Relaxed surfaces of Ta2C (P-3m1)

Miller indices refer to the conventional cell with roughly a = 3.1 Å, c = 4.9 Å. A slab's termination, or an adsorbate's site, needn't be the most stable one. Unless it was free, the lattice is the bulk crystal's, which may come from another functional.

A (01-11) slab with H added as an adsorbate (C8HTa16), relaxed in RPBE with the first 12 atoms held:
25
Lattice="1.5681 5.6756 0 -6.2723 0 0 0 0 22.4397" pbc="T T F"
Ta -3.134 4.154 6.337
Ta 0.002 4.154 6.337
C -4.703 5.655 6.265
C -1.567 5.655 6.265
Ta -4.703 1.464 6.624
Ta -1.567 1.464 6.624
Ta -4.703 5.431 8.605
Ta -1.567 5.431 8.605
C -4.704 1.297 8.781
C -1.568 1.297 8.781
Ta -3.136 2.84 8.976
Ta 0 2.84 8.976
Ta -4.704 1.06 10.964
Ta -1.567 1.06 10.961
C -3.138 2.603 11.158
C 0 2.605 11.161
Ta -1.57 4.143 11.331
Ta -4.705 4.15 11.333
Ta -3.136 2.435 13.31
Ta -0.004 2.447 13.311
C -1.569 3.921 13.644
Ta -3.119 5.418 13.609
Ta -0.019 5.418 13.606
C -4.705 3.917 13.657
H 0 0.791 14.395

A (01-11) slab with H added as an adsorbate (C8HTa16), relaxed in RPBE with the first 12 atoms held:
25
Lattice="1.5681 5.6756 0 -6.2723 0 0 0 0 22.4397" pbc="T T F"
Ta -3.134 4.154 6.337
Ta 0.002 4.154 6.337
C -4.703 5.655 6.265
C -1.567 5.655 6.265
Ta -4.703 1.464 6.624
Ta -1.567 1.464 6.624
Ta -4.703 5.431 8.605
Ta -1.567 5.431 8.605
C -4.704 1.297 8.781
C -1.568 1.297 8.781
Ta -3.136 2.84 8.976
Ta 0 2.84 8.976
Ta -4.704 1.068 10.968
Ta -1.568 1.068 10.959
C -3.138 2.607 11.172
C -0.001 2.609 11.17
Ta -1.571 4.147 11.328
Ta -4.705 4.153 11.318
Ta -3.131 2.458 13.338
Ta -0.008 2.453 13.333
C -4.704 3.939 13.642
C -1.566 3.986 13.647
Ta -3.142 5.445 13.583
Ta 0.008 5.442 13.59
H -1.575 1.564 14.367

A (01-11) slab with OH added as an adsorbate (C8HOTa16), relaxed in RPBE with the first 12 atoms held:
26
Lattice="1.5681 5.6756 0 -6.2723 0 0 0 0 22.4397" pbc="T T F"
Ta -3.134 4.154 6.337
Ta 0.002 4.154 6.337
C -4.703 5.655 6.265
C -1.567 5.655 6.265
Ta -4.703 1.464 6.624
Ta -1.567 1.464 6.624
Ta -4.703 5.431 8.605
Ta -1.567 5.431 8.605
C -4.704 1.297 8.781
C -1.568 1.297 8.781
Ta -3.136 2.84 8.976
Ta 0 2.84 8.976
Ta -4.708 1.057 10.966
Ta -1.563 1.06 10.967
C -3.138 2.605 11.148
C 0.003 2.613 11.158
Ta -1.569 4.147 11.321
Ta -4.704 4.154 11.339
Ta -3.131 2.418 13.279
Ta -0.004 2.445 13.298
C -4.702 3.876 13.629
C -1.567 3.896 13.653
Ta -3.097 5.389 13.654
Ta -0.036 5.391 13.65
O 0.006 0.822 14.815
H 0.009 1.064 15.752

A (01-11) slab with OH added as an adsorbate (C8HOTa16), relaxed in RPBE with the first 12 atoms held:
26
Lattice="1.5681 5.6756 0 -6.2723 0 0 0 0 22.4397" pbc="T T F"
Ta -3.134 4.154 6.337
Ta 0.002 4.154 6.337
C -4.703 5.655 6.265
C -1.567 5.655 6.265
Ta -4.703 1.464 6.624
Ta -1.567 1.464 6.624
Ta -4.703 5.431 8.605
Ta -1.567 5.431 8.605
C -4.704 1.297 8.781
C -1.568 1.297 8.781
Ta -3.136 2.84 8.976
Ta 0 2.84 8.976
Ta -1.566 1.08 10.947
Ta -4.702 1.062 11.003
C -3.136 2.61 11.175
C -0.001 2.608 11.175
Ta -4.706 4.15 11.314
Ta -1.569 4.159 11.302
Ta -3.129 2.464 13.338
Ta -0.011 2.47 13.349
Ta -0.01 5.437 13.49
C -1.577 3.939 13.636
C -4.685 4.021 13.613
Ta -3.118 5.436 13.666
O -4.733 1.555 14.807
H -4.733 1.684 15.767

A (01-11) slab with OH added as an adsorbate (C8HOTa16), relaxed in RPBE with the first 12 atoms held:
26
Lattice="1.5681 5.6756 0 -6.2723 0 0 0 0 22.4397" pbc="T T F"
Ta -3.134 4.154 6.337
Ta 0.002 4.154 6.337
C -4.703 5.655 6.265
C -1.567 5.655 6.265
Ta -4.703 1.464 6.624
Ta -1.567 1.464 6.624
Ta -4.703 5.431 8.605
Ta -1.567 5.431 8.605
C -4.704 1.297 8.781
C -1.568 1.297 8.781
Ta -3.136 2.84 8.976
Ta 0 2.84 8.976
Ta -4.701 1.062 10.941
Ta -1.568 1.046 10.979
C 0.004 2.603 11.146
C -3.139 2.616 11.158
Ta -4.722 4.167 11.342
Ta -1.55 4.162 11.337
Ta -3.143 2.408 13.29
Ta 0.007 2.412 13.271
Ta -3.129 5.404 13.505
C -4.704 3.891 13.633
C -1.56 3.89 13.637
Ta 0.008 5.375 14.035
O 0.002 5.664 15.929
H -1.058 0.53 16.546

A (01-11) slab with OH added as an adsorbate (C12HOTa24), relaxed in RPBE with the first 18 atoms held:
38
Lattice="-4.7042 5.6756 0 -4.7042 -5.6756 0 0 0 22.4397" pbc="T T F"
Ta -7.838 -1.522 6.337
Ta -4.702 -1.522 6.337
Ta -1.566 -1.522 6.337
C -6.271 -0.021 6.265
C -3.135 -0.021 6.265
C -4.703 5.655 6.265
Ta -7.84 1.463 6.624
Ta -4.703 1.463 6.624
Ta -1.567 1.463 6.624
Ta -6.271 -0.244 8.605
Ta -3.135 -0.244 8.605
Ta -4.703 5.431 8.605
C -7.84 1.297 8.781
C -4.704 1.297 8.781
C -1.568 1.297 8.781
Ta -4.705 -2.835 8.976
Ta -6.273 2.84 8.976
Ta -3.136 2.84 8.976
Ta -4.704 1.065 10.947
Ta -7.844 1.059 10.976
Ta -1.564 1.059 10.976
C -4.704 -3.066 11.168
C -6.271 2.606 11.151
C -3.137 2.606 11.151
Ta -6.274 -1.53 11.326
Ta -3.134 -1.53 11.326
Ta -4.704 4.15 11.342
Ta -4.704 -3.215 13.318
Ta -6.264 2.413 13.29
Ta -3.145 2.413 13.29
Ta -4.704 -0.24 13.592
C -4.704 3.867 13.648
C -6.268 -1.761 13.654
C -3.141 -1.761 13.654
Ta -7.815 -0.291 13.66
Ta -1.593 -0.291 13.66
O -4.704 -4.838 14.822
H -4.702 -4.619 15.765

A (01-11) slab with OH added as an adsorbate (C12HOTa24), relaxed in RPBE with the first 18 atoms held:
38
Lattice="-4.7042 5.6756 0 -4.7042 -5.6756 0 0 0 22.4397" pbc="T T F"
Ta -7.838 -1.522 6.337
Ta -4.702 -1.522 6.337
Ta -1.566 -1.522 6.337
C -6.271 -0.021 6.265
C -3.135 -0.021 6.265
C -4.703 5.655 6.265
Ta -7.84 1.463 6.624
Ta -4.703 1.463 6.624
Ta -1.567 1.463 6.624
Ta -6.271 -0.244 8.605
Ta -3.135 -0.244 8.605
Ta -4.703 5.431 8.605
C -7.84 1.297 8.781
C -4.704 1.297 8.781
C -1.568 1.297 8.781
Ta -4.705 -2.835 8.976
Ta -6.273 2.84 8.976
Ta -3.136 2.84 8.976
Ta -7.838 1.074 10.956
Ta -4.706 1.075 10.956
Ta -1.568 1.068 11.003
C -4.7 -3.069 11.178
C -6.272 2.613 11.155
C -3.14 2.607 11.178
Ta -6.272 -1.529 11.318
Ta -3.131 -1.525 11.315
Ta -4.708 4.151 11.315
Ta -6.271 2.438 13.303
Ta -4.702 -3.201 13.352
Ta -3.137 2.474 13.353
Ta -7.846 -0.226 13.546
Ta -4.696 -0.226 13.546
C -3.124 -1.741 13.644
C -6.271 -1.641 13.634
C -4.714 3.934 13.645
Ta -1.566 -0.262 13.673
O -1.565 1.544 14.795
H -1.562 1.682 15.755

A (01-11) slab with OH added as an adsorbate (C12HOTa24), relaxed in RPBE with the first 18 atoms held:
38
Lattice="-4.7042 5.6756 0 -4.7042 -5.6756 0 0 0 22.4397" pbc="T T F"
Ta -7.838 -1.522 6.337
Ta -4.702 -1.522 6.337
Ta -1.566 -1.522 6.337
C -6.271 -0.021 6.265
C -3.135 -0.021 6.265
C -4.703 5.655 6.265
Ta -7.84 1.463 6.624
Ta -4.703 1.463 6.624
Ta -1.567 1.463 6.624
Ta -6.271 -0.244 8.605
Ta -3.135 -0.244 8.605
Ta -4.703 5.431 8.605
C -7.84 1.297 8.781
C -4.704 1.297 8.781
C -1.568 1.297 8.781
Ta -4.705 -2.835 8.976
Ta -6.273 2.84 8.976
Ta -3.136 2.84 8.976
Ta -1.568 1.041 10.973
Ta -7.836 1.065 10.956
Ta -4.709 1.066 10.956
C -4.688 -3.065 11.153
C -6.272 2.614 11.158
C -3.151 2.61 11.154
Ta -6.271 -1.538 11.314
Ta -3.118 -1.503 11.348
Ta -4.719 4.172 11.346
Ta -4.702 -3.255 13.291
Ta -6.272 2.428 13.295
Ta -3.138 2.419 13.292
C -3.145 -1.778 13.64
Ta -7.835 -0.258 13.566
Ta -4.705 -0.258 13.568
C -4.696 3.901 13.643
C -6.272 -1.76 13.654
Ta -1.571 -0.281 14.043
O -1.561 -0.026 15.936
H -1.86 0.632 16.576
